Relaxed surfaces of AcVGe3 (P63/mmc)

Miller indices refer to the conventional cell with roughly a = 6.3 Å, c = 5.7 Å. A slab's termination, or an adsorbate's site, needn't be the most stable one. Unless it was free, the lattice is the bulk crystal's, which may come from another functional.

A (10-10) slab (6 Ac, 18 Ge and 6 V atoms), relaxed in PBEsol:
30
Lattice="5.6769 0 0 0 6.3306 0 0 0 30.9812" pbc="T T F"
Ge 1.848 3.16 7.948
Ac 1.26 6.325 8.266
Ge 4.09 1.683 8.65
Ge 4.09 4.637 8.65
V 5.669 3.16 10.014
V 2.782 3.16 10.266
Ge 1.337 1.332 11.086
Ge 1.337 4.988 11.086
Ac 4.178 6.325 11.701
Ge 4.324 3.16 12.168
Ge 1.359 6.325 13.366
Ac 1.445 3.16 13.691
Ge 4.274 1.792 14.402
Ge 4.274 4.528 14.402
V 2.837 6.325 15.478
V 5.675 6.325 15.478
Ge 1.399 1.792 16.554
Ge 1.399 4.528 16.554
Ac 4.228 3.16 17.265
Ge 4.314 6.325 17.591
Ge 1.349 3.16 18.789
Ac 1.495 6.325 19.255
Ge 4.336 1.332 19.87
Ge 4.336 4.988 19.87
V 2.891 3.16 20.69
V 0.004 3.16 20.942
Ge 1.583 1.683 22.307
Ge 1.583 4.637 22.307
Ac 4.413 6.325 22.69
Ge 3.825 3.16 23.008

A (11-20) slab (8 Ac, 24 Ge and 8 V atoms), relaxed in PBEsol:
40
Lattice="5.6769 0 0 0 10.9649 0 0 0 28.9473" pbc="T T F"
Ge 1.419 0.804 8.007
Ge 4.258 10.161 8.007
Ge 4.258 2.049 9.686
Ge 1.419 8.916 9.686
Ac 1.419 3.572 9.775
Ac 4.258 7.393 9.775
V 0 0 9.925
V 2.838 0 9.925
Ge 4.258 4.415 10.904
Ge 1.419 6.55 10.904
Ge 1.419 1.078 11.661
Ge 4.258 9.887 11.661
V 0 5.482 12.816
V 2.838 5.482 12.816
Ac 4.258 1.842 12.908
Ge 1.419 3.387 12.9
Ge 4.258 7.578 12.9
Ac 1.419 9.123 12.908
Ge 1.419 1.039 14.3
Ge 4.258 9.926 14.3
Ge 4.258 4.444 14.648
Ge 1.419 6.521 14.648
Ge 4.258 2.096 16.047
Ac 1.419 3.641 16.04
Ac 4.258 7.324 16.04
Ge 1.419 8.869 16.047
V 0 0 16.132
V 2.838 0 16.132
Ge 4.258 4.405 17.287
Ge 1.419 6.56 17.287
Ge 1.419 1.068 18.043
Ge 4.258 9.897 18.043
V 0 5.482 19.022
V 2.838 5.482 19.022
Ac 4.258 1.91 19.173
Ac 1.419 9.055 19.173
Ge 1.419 3.434 19.261
Ge 4.258 7.531 19.261
Ge 4.258 4.678 20.941
Ge 1.419 6.287 20.941

A (30-31) slab (12 Ac, 36 Ge and 12 V atoms), relaxed in PBEsol with the first 21 atoms held:
60
Lattice="6.3306 0 0 3.1653 17.8915 0 0 0 27.6415" pbc="T T F"
V 3.165 6.426 12.081
Ac 6.331 1.813 12.516
Ge 1.34 4.752 12.65
Ge 4.991 4.752 12.65
Ge 3.165 1.727 12.783
V 3.165 9.128 12.951
Ge 3.165 16.528 13.119
Ge 4.991 13.504 13.252
Ge 7.67 13.504 13.252
Ac 6.331 16.442 13.386
V 3.165 11.83 13.821
Ac 6.331 7.217 14.256
Ge 4.991 10.156 14.389
Ge 7.67 10.156 14.389
Ge 3.165 7.131 14.523
V 3.165 14.532 14.691
Ge 6.331 4.041 14.858
Ge 1.826 1.016 14.992
Ge 4.505 1.016 14.992
Ac 3.165 3.955 15.125
V 3.165 17.233 15.56
Ge 3.166 0.681 8.053
Ge 4.469 15.084 8.075
Ge 8.192 15.084 8.076
Ac 6.331 0.28 8.3
V 6.33 13.638 8.786
Ge 4.394 12.051 9.025
Ge 8.268 12.053 9.024
Ge 1.694 2.768 9.491
Ge 4.638 2.767 9.494
Ge 3.165 5.369 9.54
V 6.331 16.273 9.467
Ac 6.331 5.542 9.947
V 3.165 0.947 10.517
Ac 3.165 14.336 10.91
Ge 4.496 17.219 10.928
Ge 8.166 17.219 10.928
Ge 6.331 14.226 11.103
Ge 3.165 11.029 11.18
Ge 1.488 8.096 11.34
Ge 4.844 8.096 11.34
V 3.165 3.687 11.374
Ac 6.331 10.962 11.531
Ac 6.33 12.712 15.98
V 6.331 2.049 16.21
Ge 3.165 12.572 16.245
Ge 4.853 15.551 16.297
Ge 7.808 15.551 16.296
Ge 1.882 6.422 16.699
Ge 4.448 6.422 16.7
Ge 6.331 9.546 16.714
Ac 3.165 9.433 16.823
V 6.33 4.803 17.188
Ac 3.165 0.177 17.666
V 6.331 7.269 17.876
Ge 6.331 0.47 18.134
Ge 1.452 2.9 18.069
Ge 4.879 2.9 18.068
Ac 3.165 5.179 19.284
Ge 6.33 5.771 19.721

A (21-30) slab (10 Ac, 30 Ge and 10 V atoms), relaxed in PBEsol with the first 24 atoms held:
50
Lattice="5.6769 0 0 0 16.7492 0 0 0 28.0727" pbc="T T F"
Ge 4.258 11.274 11.884
V 0 1.196 11.964
V 2.838 1.196 11.964
Ge 1.419 7.868 12.044
Ge 4.258 5.798 12.443
Ge 1.419 15.875 12.363
Ac 4.258 14.356 12.655
Ac 1.419 10.767 13.346
Ge 1.419 2.576 13.558
Ge 4.258 9.248 13.638
Ge 4.258 0.506 13.956
V 0 7.178 14.036
V 2.838 7.178 14.036
Ge 1.419 13.85 14.117
Ge 1.419 5.108 14.435
Ge 4.258 11.78 14.515
Ac 4.258 3.589 14.727
Ac 1.419 0 15.418
Ge 1.419 8.558 15.63
Ge 4.258 15.23 15.71
Ge 4.258 6.488 16.028
V 0 13.16 16.109
V 2.838 13.16 16.109
Ge 1.419 3.083 16.189
Ge 1.419 12.517 7.949
Ge 4.258 11.069 8.227
Ge 4.258 13.816 9.102
Ac 1.419 15.483 9.257
Ge 1.419 1.833 9.953
V 0.058 11.955 10.054
V 2.781 11.955 10.054
Ge 1.419 9.849 10.174
Ge 4.258 16.723 10.32
Ac 4.258 8.46 10.633
Ge 4.258 3.209 11.314
Ac 1.419 4.73 11.346
Ge 1.419 13.367 11.552
Ge 4.258 0.99 16.52
Ac 4.258 9.627 16.727
Ge 1.419 11.147 16.759
Ac 1.419 5.896 17.44
Ge 1.419 14.383 17.753
Ge 4.258 4.508 17.899
V 2.896 2.402 18.019
V 5.619 2.402 18.019
Ge 4.258 12.523 18.12
Ac 4.258 15.623 18.816
Ge 1.419 0.541 18.971
Ge 1.419 3.288 19.846
Ge 4.258 1.84 20.123

A (0001) slab (12 Ac, 36 Ge and 12 V atoms), relaxed in PBEsol:
60
Lattice="6.3306 0 0 0 10.9649 0 0 0 32.8308" pbc="T T F"
V 0 10.942 8.34
Ge 1.893 1.152 9.065
Ge 4.437 1.152 9.065
Ge 0 8.703 9.077
Ge 3.165 3.404 9.235
Ac 0 3.626 9.339
Ge 1.297 6.519 9.34
Ge 5.034 6.519 9.34
Ac 3.165 9.16 9.306
V 0 0.011 10.658
V 3.165 5.459 10.696
Ac 3.165 1.826 12.097
Ge 0 2.094 12.135
Ge 1.336 4.441 12.135
Ge 4.994 4.441 12.135
Ge 3.165 7.587 12.096
Ge 1.811 9.916 12.094
Ge 4.519 9.916 12.094
Ac 0 7.331 12.204
V 3.165 5.495 13.588
V 0 10.948 13.635
Ac 3.165 9.139 14.942
Ge 1.836 1.062 14.98
Ge 4.495 1.062 14.98
Ge 3.165 3.369 14.972
Ac 0 3.65 14.996
Ge 1.339 6.533 15.028
Ge 4.991 6.533 15.028
Ge 0 8.851 15.043
V 0 0.019 16.404
V 3.165 5.463 16.427
Ac 3.165 1.833 17.835
Ge 3.165 7.596 17.788
Ge 1.826 9.915 17.803
Ge 4.505 9.915 17.803
Ge 0 2.113 17.859
Ge 1.329 4.421 17.851
Ge 5.001 4.421 17.851
Ac 0 7.308 17.888
V 3.165 5.5 19.196
V 0 10.952 19.243
Ac 3.165 9.117 20.626
Ge 1.829 1.041 20.696
Ge 4.502 1.041 20.696
Ge 3.165 3.389 20.696
Ac 0 3.656 20.733
Ge 1.354 6.531 20.737
Ge 4.977 6.531 20.737
Ge 0 8.86 20.734
V 0 0.023 22.135
V 3.165 5.471 22.173
Ac 3.165 1.856 23.492
Ac 0 7.287 23.525
Ge 1.868 9.929 23.491
Ge 4.462 9.929 23.491
Ge 0 2.078 23.596
Ge 1.272 4.331 23.765
Ge 5.058 4.331 23.765
Ge 3.165 7.744 23.753
V 3.165 5.506 24.491
